Relaxed structures from a DFT study of PH3 adsorbed on 4H-SiC(0001), with one OH on each top Si atom

They can include metastable forms and reference structures, such as a clean host or a free molecule. Learned potentials proposed many of the starting structures, and made any amorphous part.

A slab (C48H27O12PSi48), relaxed in r2SCAN+rVV10 with the first 36 atoms held:
136
Lattice="10.6518 0 0 -5.3259 9.2248 0 0 0 28" pbc="T T F"
H 0 0 5
H 5.326 0 5
H 2.663 1.538 5
H 7.989 1.538 5
H 0 3.075 5
H 5.326 3.075 5
H -2.663 4.613 5
H 2.663 4.613 5
H 0 6.15 5
H 5.326 6.15 5
H -2.663 7.688 5
H 2.663 7.688 5
C 0 0 6.098
C 5.326 0 6.098
C 2.663 1.537 6.098
C 7.989 1.537 6.098
C 0 3.075 6.098
C 5.326 3.075 6.098
C -2.663 4.612 6.098
C 2.663 4.612 6.098
C 0 6.15 6.098
C 5.326 6.15 6.098
C -2.663 7.687 6.098
C 2.663 7.687 6.098
Si 3.551 0 6.729
Si 8.877 0 6.729
Si 0.888 1.537 6.729
Si 6.213 1.537 6.729
Si -1.775 3.075 6.729
Si 3.551 3.075 6.729
Si 0.888 4.612 6.729
Si 6.213 4.612 6.729
Si -1.775 6.15 6.729
Si 3.551 6.15 6.729
Si -4.438 7.687 6.729
Si 0.888 7.687 6.729
C 3.551 0.001 8.617
C 8.877 0.001 8.616
C 0.888 1.537 8.617
C 6.214 1.536 8.617
C -1.775 3.076 8.617
C 3.551 3.076 8.616
C 0.888 4.611 8.617
C 6.214 4.611 8.617
C -1.775 6.151 8.617
C 3.551 6.151 8.617
C -4.438 7.686 8.617
C 0.888 7.686 8.617
Si 2.663 1.539 9.246
Si 7.989 1.538 9.245
Si 0 3.074 9.247
Si 5.326 3.073 9.245
Si -2.662 4.614 9.246
Si 2.663 4.614 9.245
Si 0 6.148 9.247
Si 5.326 6.148 9.245
Si -2.662 7.689 9.246
Si 2.663 7.689 9.246
Si -5.325 9.223 9.246
Si 0 9.223 9.246
C 2.663 1.542 11.129
C 7.99 1.541 11.128
C 0 3.071 11.132
C 5.326 3.07 11.127
C -2.662 4.617 11.13
C 2.664 4.616 11.128
C 0 6.145 11.131
C 5.326 6.145 11.128
C -2.662 7.692 11.13
C 2.663 7.692 11.128
C 0 9.22 11.13
C 5.327 9.22 11.129
Si 1.776 0.006 11.765
Si 7.101 0.006 11.764
Si 4.438 1.531 11.763
Si 9.764 1.531 11.764
Si 1.776 3.082 11.765
Si 7.101 3.08 11.761
Si -0.888 4.607 11.769
Si 4.439 4.606 11.762
Si -3.551 6.157 11.763
Si 1.777 6.156 11.763
Si -0.887 7.68 11.766
Si 4.439 7.681 11.763
C 7.106 3.089 13.65
C 1.782 0.017 13.657
C 7.107 0.017 13.657
C 4.443 1.52 13.655
C 9.77 1.521 13.656
C 1.781 3.093 13.657
C -0.883 4.597 13.666
C 4.445 4.595 13.653
C -3.546 6.168 13.653
C 1.783 6.166 13.651
C -0.881 7.669 13.659
C 4.444 7.671 13.654
Si 2.675 1.558 14.265
Si 8.001 1.558 14.264
Si 0.013 3.055 14.267
Si 5.339 3.055 14.262
Si -2.657 4.63 14.262
Si 2.677 4.633 14.263
Si 0.017 6.131 14.271
Si 5.337 6.131 14.261
Si -2.65 7.706 14.265
Si 2.676 7.706 14.263
Si -5.313 9.205 14.265
Si 0.012 9.206 14.267
O 2.778 1.635 15.914
O 8.102 1.642 15.913
O 0.115 2.973 15.916
O 5.438 2.978 15.911
O -2.608 4.697 15.91
O 2.781 4.713 15.912
O 0.186 6.08 15.911
O 5.437 6.052 15.912
O -2.547 7.78 15.915
O 2.788 7.785 15.911
O -5.215 9.126 15.914
O 0.111 9.137 15.915
H 1.982 2.012 16.322
H 7.303 2.017 16.317
H -0.682 2.593 16.319
H 4.642 2.602 16.317
H 1.988 5.104 16.314
H 7.236 5.088 16.282
H 4.636 5.679 16.315
H -3.346 8.147 16.326
H 1.981 8.126 16.328
H -0.688 8.771 16.326
H 4.638 8.75 16.317
H -0.566 5.773 16.441
H -1.72 3.455 18.557
P -1.493 4.839 18.764
H -2.876 5.146 18.828
H -1.369 4.703 20.172

A slab (C48H27O12PSi48), relaxed in r2SCAN+rVV10 with the first 36 atoms held:
136
Lattice="10.6518 0 0 -5.3259 9.2248 0 0 0 28" pbc="T T F"
H 0 0 5
H 5.326 0 5
H 2.663 1.538 5
H 7.989 1.538 5
H 0 3.075 5
H 5.326 3.075 5
H -2.663 4.613 5
H 2.663 4.613 5
H 0 6.15 5
H 5.326 6.15 5
H -2.663 7.688 5
H 2.663 7.688 5
C 0 0 6.098
C 5.326 0 6.098
C 2.663 1.537 6.098
C 7.989 1.537 6.098
C 0 3.075 6.098
C 5.326 3.075 6.098
C -2.663 4.612 6.098
C 2.663 4.612 6.098
C 0 6.15 6.098
C 5.326 6.15 6.098
C -2.663 7.687 6.098
C 2.663 7.687 6.098
Si 3.551 0 6.729
Si 8.877 0 6.729
Si 0.888 1.537 6.729
Si 6.213 1.537 6.729
Si -1.775 3.075 6.729
Si 3.551 3.075 6.729
Si 0.888 4.612 6.729
Si 6.213 4.612 6.729
Si -1.775 6.15 6.729
Si 3.551 6.15 6.729
Si -4.438 7.687 6.729
Si 0.888 7.687 6.729
C 3.551 0.001 8.616
C 8.877 0.001 8.617
C 0.888 1.536 8.617
C 6.214 1.536 8.617
C -1.775 3.076 8.617
C 3.551 3.076 8.617
C 0.888 4.611 8.617
C 6.214 4.611 8.617
C -1.775 6.151 8.617
C 3.551 6.151 8.616
C -4.438 7.687 8.617
C 0.888 7.686 8.617
Si 2.663 1.539 9.246
Si 7.99 1.539 9.246
Si 0 3.073 9.247
Si 5.326 3.073 9.245
Si -2.662 4.614 9.246
Si 2.663 4.614 9.246
Si 0 6.148 9.246
Si 5.326 6.148 9.246
Si -2.663 7.689 9.246
Si 2.663 7.688 9.246
Si -5.326 9.224 9.247
Si 0 9.223 9.245
C 2.664 1.542 11.128
C 7.99 1.542 11.13
C 0 3.07 11.131
C 5.326 3.07 11.128
C -2.662 4.617 11.13
C 2.663 4.617 11.128
C 0 6.145 11.13
C 5.327 6.146 11.129
C -2.663 7.692 11.13
C 2.664 7.691 11.128
C 0 9.22 11.127
C 5.326 9.221 11.132
Si 1.776 0.007 11.765
Si 7.101 0.005 11.762
Si 4.439 1.531 11.762
Si 9.764 1.532 11.769
Si 1.777 3.081 11.763
Si 7.101 3.082 11.763
Si -0.887 4.605 11.766
Si 4.439 4.606 11.763
Si -3.55 6.156 11.765
Si 1.776 6.156 11.764
Si -0.887 7.681 11.764
Si 4.439 7.681 11.765
C 1.781 0.018 13.657
C 7.106 0.014 13.65
C 4.445 1.52 13.653
C 9.769 1.522 13.666
C 1.783 3.092 13.651
C 7.106 3.093 13.653
C -0.881 4.594 13.66
C 4.444 4.596 13.654
C -3.544 6.167 13.657
C 1.781 6.167 13.657
C -0.883 7.67 13.655
C 4.444 7.67 13.656
Si 2.677 1.558 14.264
Si 7.995 1.555 14.263
Si 0.016 3.056 14.272
Si 5.338 3.056 14.261
Si -2.65 4.631 14.265
Si 2.676 4.631 14.263
Si 0.012 6.131 14.267
Si 5.339 6.13 14.265
Si -2.65 7.707 14.265
Si 2.675 7.708 14.264
Si -5.313 9.205 14.267
Si 0.013 9.204 14.262
O 2.781 1.638 15.912
O 8.044 1.623 15.91
O 0.184 3.005 15.912
O 5.437 2.977 15.912
O -2.547 4.705 15.915
O 2.788 4.71 15.911
O 0.111 6.062 15.916
O 5.437 6.051 15.914
O -2.548 7.785 15.914
O 2.777 7.793 15.914
O -5.21 9.123 15.916
O 0.112 9.129 15.912
H 1.988 2.028 16.315
H 7.237 2.017 16.283
H 4.637 2.604 16.316
H 1.981 5.051 16.328
H 7.306 5.072 16.326
H -0.687 5.696 16.326
H 4.638 5.676 16.318
H -3.344 8.162 16.322
H 1.979 8.167 16.318
H 4.646 8.743 16.32
H -0.684 8.752 16.318
H -0.567 2.692 16.439
H 8.958 0.322 18.517
P 9.177 1.7 18.763
H 7.793 1.994 18.851
H 9.317 1.522 20.165

A slab (C48H27O12PSi48), relaxed in r2SCAN+rVV10 with the first 36 atoms held:
136
Lattice="10.6518 0 0 -5.3259 9.2248 0 0 0 28" pbc="T T F"
H 0 0 5
H 5.326 0 5
H 2.663 1.538 5
H 7.989 1.538 5
H 0 3.075 5
H 5.326 3.075 5
H -2.663 4.613 5
H 2.663 4.613 5
H 0 6.15 5
H 5.326 6.15 5
H -2.663 7.688 5
H 2.663 7.688 5
C 0 0 6.098
C 5.326 0 6.098
C 2.663 1.537 6.098
C 7.989 1.537 6.098
C 0 3.075 6.098
C 5.326 3.075 6.098
C -2.663 4.612 6.098
C 2.663 4.612 6.098
C 0 6.15 6.098
C 5.326 6.15 6.098
C -2.663 7.687 6.098
C 2.663 7.687 6.098
Si 3.551 0 6.729
Si 8.877 0 6.729
Si 0.888 1.537 6.729
Si 6.213 1.537 6.729
Si -1.775 3.075 6.729
Si 3.551 3.075 6.729
Si 0.888 4.612 6.729
Si 6.213 4.612 6.729
Si -1.775 6.15 6.729
Si 3.551 6.15 6.729
Si -4.438 7.687 6.729
Si 0.888 7.687 6.729
C 3.551 0.001 8.617
C 8.877 0.001 8.617
C 0.888 1.536 8.617
C 6.214 1.536 8.617
C -1.775 3.076 8.617
C 3.551 3.076 8.617
C 0.888 4.611 8.617
C 6.214 4.611 8.617
C -1.775 6.151 8.616
C 3.551 6.151 8.617
C -4.438 7.686 8.617
C 0.888 7.686 8.617
Si 2.663 1.539 9.246
Si 7.989 1.539 9.246
Si 0 3.073 9.246
Si 5.326 3.073 9.246
Si -2.663 4.614 9.246
Si 2.663 4.614 9.246
Si 0 6.148 9.246
Si 5.326 6.148 9.247
Si -2.663 7.689 9.246
Si 2.663 7.689 9.246
Si -5.326 9.223 9.247
Si 0 9.223 9.246
C 2.663 1.542 11.129
C 7.989 1.542 11.129
C 0 3.07 11.13
C 5.326 3.071 11.129
C -2.663 4.617 11.128
C 2.663 4.616 11.129
C 0 6.145 11.128
C 5.326 6.146 11.13
C -2.663 7.691 11.128
C 2.664 7.692 11.13
C 0 9.22 11.129
C 5.326 9.22 11.13
Si 1.776 0.006 11.764
Si 7.101 0.006 11.763
Si 4.439 1.531 11.763
Si 9.765 1.53 11.766
Si 1.775 3.081 11.765
Si 7.101 3.082 11.762
Si -0.888 4.606 11.764
Si 4.439 4.606 11.765
Si -3.55 6.157 11.764
Si 1.775 6.155 11.763
Si -0.887 7.681 11.763
Si 4.439 7.681 11.767
C 1.782 0.017 13.653
C 7.106 0.017 13.655
C 4.444 1.521 13.655
C 9.77 1.52 13.659
C 1.781 3.091 13.657
C 7.107 3.093 13.653
C -0.882 4.596 13.655
C 4.444 4.596 13.657
C -3.545 6.167 13.656
C 1.781 6.165 13.653
C -0.881 7.67 13.654
C 4.444 7.671 13.661
Si 2.676 1.556 14.264
Si 7.999 1.557 14.26
Si 0.012 3.056 14.266
Si 5.339 3.056 14.263
Si -2.651 4.633 14.264
Si 2.675 4.632 14.266
Si 0.013 6.13 14.263
Si 5.339 6.131 14.267
Si -2.649 7.707 14.264
Si 2.673 7.705 14.265
Si -5.311 9.205 14.27
Si 0.012 9.205 14.264
O 2.787 1.634 15.912
O 8.085 1.647 15.911
O 0.111 2.987 15.916
O 5.447 2.975 15.912
O -2.551 4.708 15.913
O 2.777 4.71 15.914
O 0.113 6.055 15.912
O 5.45 6.054 15.915
O -2.545 7.785 15.912
O 2.76 7.772 15.911
O -5.161 9.148 15.912
O 0.109 9.127 15.914
H 1.982 1.979 16.329
H 7.284 2.038 16.297
H -0.691 2.627 16.326
H 4.648 2.608 16.324
H 1.979 5.08 16.323
H 7.304 5.087 16.319
H -0.686 5.687 16.32
H 4.645 5.715 16.334
H 1.953 8.125 16.317
H -3.342 8.161 16.319
H -0.694 8.758 16.317
H 4.71 8.865 16.412
H 7.356 0.336 18.488
P 8.738 0.478 18.773
H 8.675 1.895 18.788
H 8.551 0.373 20.177
